Relaxed structures: ZrNi3Zn2

The amount of In in ZrNi3Zn2 was varied, by putting it in place of one Zn atom (next to 8 Ni) in cells of 48 and 12 atoms. In each cell the atoms and the lattice relaxed.

ZrNi3Zn2 (P-3m1), relaxed in OFR2 (VASP):
{"group": "P-3m1", "cell": {"a": 4.165, "c": 10.377}, "sites": [["Ni", "2c", 0, 0, 0.2713], ["Ni", "2d", "1/3", "2/3", 0.4233], ["Ni", "2d", "1/3", "2/3", 0.922], ["Zn", "1a", 0, 0, 0], ["Zn", "1b", 0, 0, 0.5], ["Zn", "2d", "1/3", "2/3", 0.6622], ["Zr", "2d", "1/3", "2/3", 0.1732]]}

ZrNi3Zn2 (P-3m1), relaxed in HSE06 (our DFT code):
{"group": "P-3m1", "cell": {"a": 4.21, "c": 10.39}, "sites": [["Ni", "2c", 0, 0, 0.2684], ["Ni", "2d", "1/3", "2/3", 0.42], ["Ni", "2d", "1/3", "2/3", 0.9195], ["Zn", "1a", 0, 0, 0], ["Zn", "1b", 0, 0, 0.5], ["Zn", "2d", "1/3", "2/3", 0.6606], ["Zr", "2d", "1/3", "2/3", 0.173]]}

ZrNi3Zn2 (P-3m1), relaxed in WC (SIESTA):
{"group": "P-3m1", "cell": {"a": 4.151, "c": 10.24}, "sites": [["Ni", "2c", 0, 0, 0.2669], ["Ni", "2d", "1/3", "2/3", 0.4227], ["Ni", "2d", "1/3", "2/3", 0.9183], ["Zn", "1a", 0, 0, 0], ["Zn", "1b", 0, 0, 0.5], ["Zn", "2d", "1/3", "2/3", 0.6616], ["Zr", "2d", "1/3", "2/3", 0.1724]]}

In substituting for Zn (next to 8 Ni) in ZrNi3Zn2 (P-3m1), 6.25% In, relaxed in r2SCAN (our DFT code):
{"group": "P-3m1", "cell": {"a": 8.411, "c": 10.398}, "sites": [["In", "1b", 0, 0, 0.5], ["Ni", "2c", 0, 0, 0.2523], ["Ni", "2d", "1/3", "2/3", 0.0703], ["Ni", "2d", "1/3", "2/3", 0.5739], ["Ni", "6i", 0.0003, 0.5001, 0.2712], ["Ni", "6i", 0.167, 0.334, 0.9165], ["Ni", "6i", 0.1726, 0.3453, 0.421], ["Zn", "1a", 0, 0, 0], ["Zn", "2d", "1/3", "2/3", 0.3339], ["Zn", "3e", 0, 0.5, 0], ["Zn", "3f", 0, 0.5, 0.5], ["Zn", "6i", 0.1665, 0.3331, 0.6627], ["Zr", "2d", "1/3", "2/3", 0.8232], ["Zr", "6i", 0.1691, 0.3382, 0.1703]]}

In substituting for Zn (next to 8 Ni) in ZrNi3Zn2 (P-3m1), 6.25% In, relaxed in PBEsol (our DFT code):
{"group": "P-3m1", "cell": {"a": 8.377, "c": 10.336}, "sites": [["In", "1b", 0, 0, 0.5], ["Ni", "2c", 0, 0, 0.2519], ["Ni", "2d", "1/3", "2/3", 0.0715], ["Ni", "2d", "1/3", "2/3", 0.5737], ["Ni", "6i", 0.0002, 0.5001, 0.2698], ["Ni", "6i", 0.167, 0.334, 0.9165], ["Ni", "6i", 0.1727, 0.3455, 0.4211], ["Zn", "1a", 0, 0, 0], ["Zn", "2d", "1/3", "2/3", 0.3329], ["Zn", "3e", 0, 0.5, 0], ["Zn", "3f", 0, 0.5, 0.5], ["Zn", "6i", 0.1665, 0.3331, 0.6634], ["Zr", "2d", "1/3", "2/3", 0.8233], ["Zr", "6i", 0.1689, 0.3378, 0.1705]]}

In substituting for Zn (next to 8 Ni) in ZrNi3Zn2 (P-3m1), 6.25% In, relaxed in r2SCAN+rVV10 (our DFT code):
{"group": "P-3m1", "cell": {"a": 8.379, "c": 10.361}, "sites": [["In", "1b", 0, 0, 0.5], ["Ni", "2c", 0, 0, 0.2526], ["Ni", "2d", "1/3", "2/3", 0.0706], ["Ni", "2d", "1/3", "2/3", 0.5738], ["Ni", "6i", 0.0002, 0.5001, 0.2712], ["Ni", "6i", 0.167, 0.3339, 0.9165], ["Ni", "6i", 0.1726, 0.3452, 0.4212], ["Zn", "1a", 0, 0, 0], ["Zn", "2d", "1/3", "2/3", 0.334], ["Zn", "3e", 0, 0.5, 0], ["Zn", "3f", 0, 0.5, 0.5], ["Zn", "6i", 0.1665, 0.333, 0.6626], ["Zr", "2d", "1/3", "2/3", 0.8232], ["Zr", "6i", 0.1691, 0.3381, 0.1704]]}

In substituting for Zn (next to 8 Ni) in ZrNi3Zn2 (P-3m1), 6.25% In, relaxed in HSE06 (our DFT code):
{"group": "P-3m1", "cell": {"a": 8.467, "c": 10.374}, "sites": [["In", "1b", 0, 0, 0.5], ["Ni", "2c", 0, 0, 0.2511], ["Ni", "2d", "1/3", "2/3", 0.0737], ["Ni", "2d", "1/3", "2/3", 0.5773], ["Ni", "6i", 0.0007, 0.5004, 0.2671], ["Ni", "6i", 0.1674, 0.3349, 0.9146], ["Ni", "6i", 0.1718, 0.3437, 0.4184], ["Zn", "1a", 0, 0, 0], ["Zn", "2d", "1/3", "2/3", 0.3354], ["Zn", "3e", 0, 0.5, 0], ["Zn", "3f", 0, 0.5, 0.5], ["Zn", "6i", 0.1668, 0.3337, 0.6619], ["Zr", "2d", "1/3", "2/3", 0.8238], ["Zr", "6i", 0.1684, 0.3368, 0.1706]]}

In substituting for Zn (next to 8 Ni) in ZrNi3Zn2 (P-3m1), 25% In, relaxed in r2SCAN (our DFT code) (doubtful):
12
Lattice="4.2679 0 0 -2.134 3.6961 0 0 0 10.4179" pbc="T T T"
Zn 0 0 0
Ni 2.134 1.232 0.88
Zr 0 2.464 1.747
Ni 0 0 2.641
Zn 2.134 1.232 3.456
Ni 0 2.464 4.341
In 0 0 5.209
Ni 2.134 1.232 6.077
Zn 0 2.464 6.962
Ni 0 0 7.776
Zr 2.134 1.232 8.671
Ni 0 2.464 9.538

In substituting for Zn (next to 8 Ni) in ZrNi3Zn2 (P-3m1), 25% In, relaxed in PBEsol (our DFT code):
12
Lattice="4.2482 0 0 -2.1241 3.679 0 0 0 10.363" pbc="T T T"
Zn 0 0 0
Ni 2.124 1.226 0.872
Zr 0 2.453 1.739
Ni 0 0 2.623
Zn 2.124 1.226 3.432
Ni 0 2.453 4.32
In 0 0 5.182
Ni 2.124 1.226 6.043
Zn 0 2.453 6.931
Ni 0 0 7.74
Zr 2.124 1.226 8.624
Ni 0 2.453 9.491

In substituting for Zn (next to 8 Ni) in ZrNi3Zn2 (P-3m1), 25% In, relaxed in OFR2 (VASP):
12
Lattice="4.2507 0 0 -2.1254 3.6812 0 0 0 10.3768" pbc="T T T"
Zn 0 0 0
Ni 2.125 1.227 0.874
Zr 0 2.454 1.741
Ni 0 0 2.63
Zn 2.125 1.227 3.438
Ni 0 2.454 4.33
In 0 0 5.188
Ni 2.125 1.227 6.047
Zn 0 2.454 6.939
Ni 0 0 7.746
Zr 2.125 1.227 8.635
Ni 0 2.454 9.503

In substituting for Zn (next to 8 Ni) in ZrNi3Zn2 (P-3m1), 25% In, relaxed in r2SCAN+rVV10 (our DFT code):
12
Lattice="4.2521 0 0 -2.1261 3.6824 0 0 0 10.3761" pbc="T T T"
Zn 0 0 0
Ni 2.126 1.227 0.876
Zr 0 2.455 1.741
Ni 0 0 2.631
Zn 2.126 1.227 3.446
Ni 0 2.455 4.325
In 0 0 5.188
Ni 2.126 1.227 6.051
Zn 0 2.455 6.93
Ni 0 0 7.745
Zr 2.126 1.227 8.635
Ni 0 2.455 9.5

In substituting for Zn (next to 8 Ni) in ZrNi3Zn2 (P-3m1), 25% In, relaxed in HSE06 (our DFT code):
12
Lattice="4.2864 0 0 -2.1432 3.7121 0 0 0 10.4136" pbc="T T T"
Zn 0 0 0
Ni 2.143 1.237 0.889
Zr 0 2.475 1.755
Ni 0 0 2.624
Zn 2.143 1.237 3.465
Ni 0 2.475 4.326
In 0 0 5.207
Ni 2.143 1.237 6.088
Zn 0 2.475 6.949
Ni 0 0 7.789
Zr 2.143 1.237 8.659
Ni 0 2.475 9.524

In substituting for Zn (next to 8 Ni) in ZrNi3Zn2 (P-3m1), 25% In, relaxed in WC (SIESTA):
12
Lattice="4.2328 0 0 -2.1164 3.6657 0 0 0 10.3298" pbc="T T T"
Zn 0 0 0
Ni 2.116 1.222 0.87
Zr 0 2.444 1.728
Ni 0 0 2.605
Zn 2.116 1.222 3.418
Ni 0 2.444 4.29
In 0 0 5.165
Ni 2.116 1.222 6.04
Zn 0 2.444 6.911
Ni 0 0 7.725
Zr 2.116 1.222 8.602
Ni 0 2.444 9.46
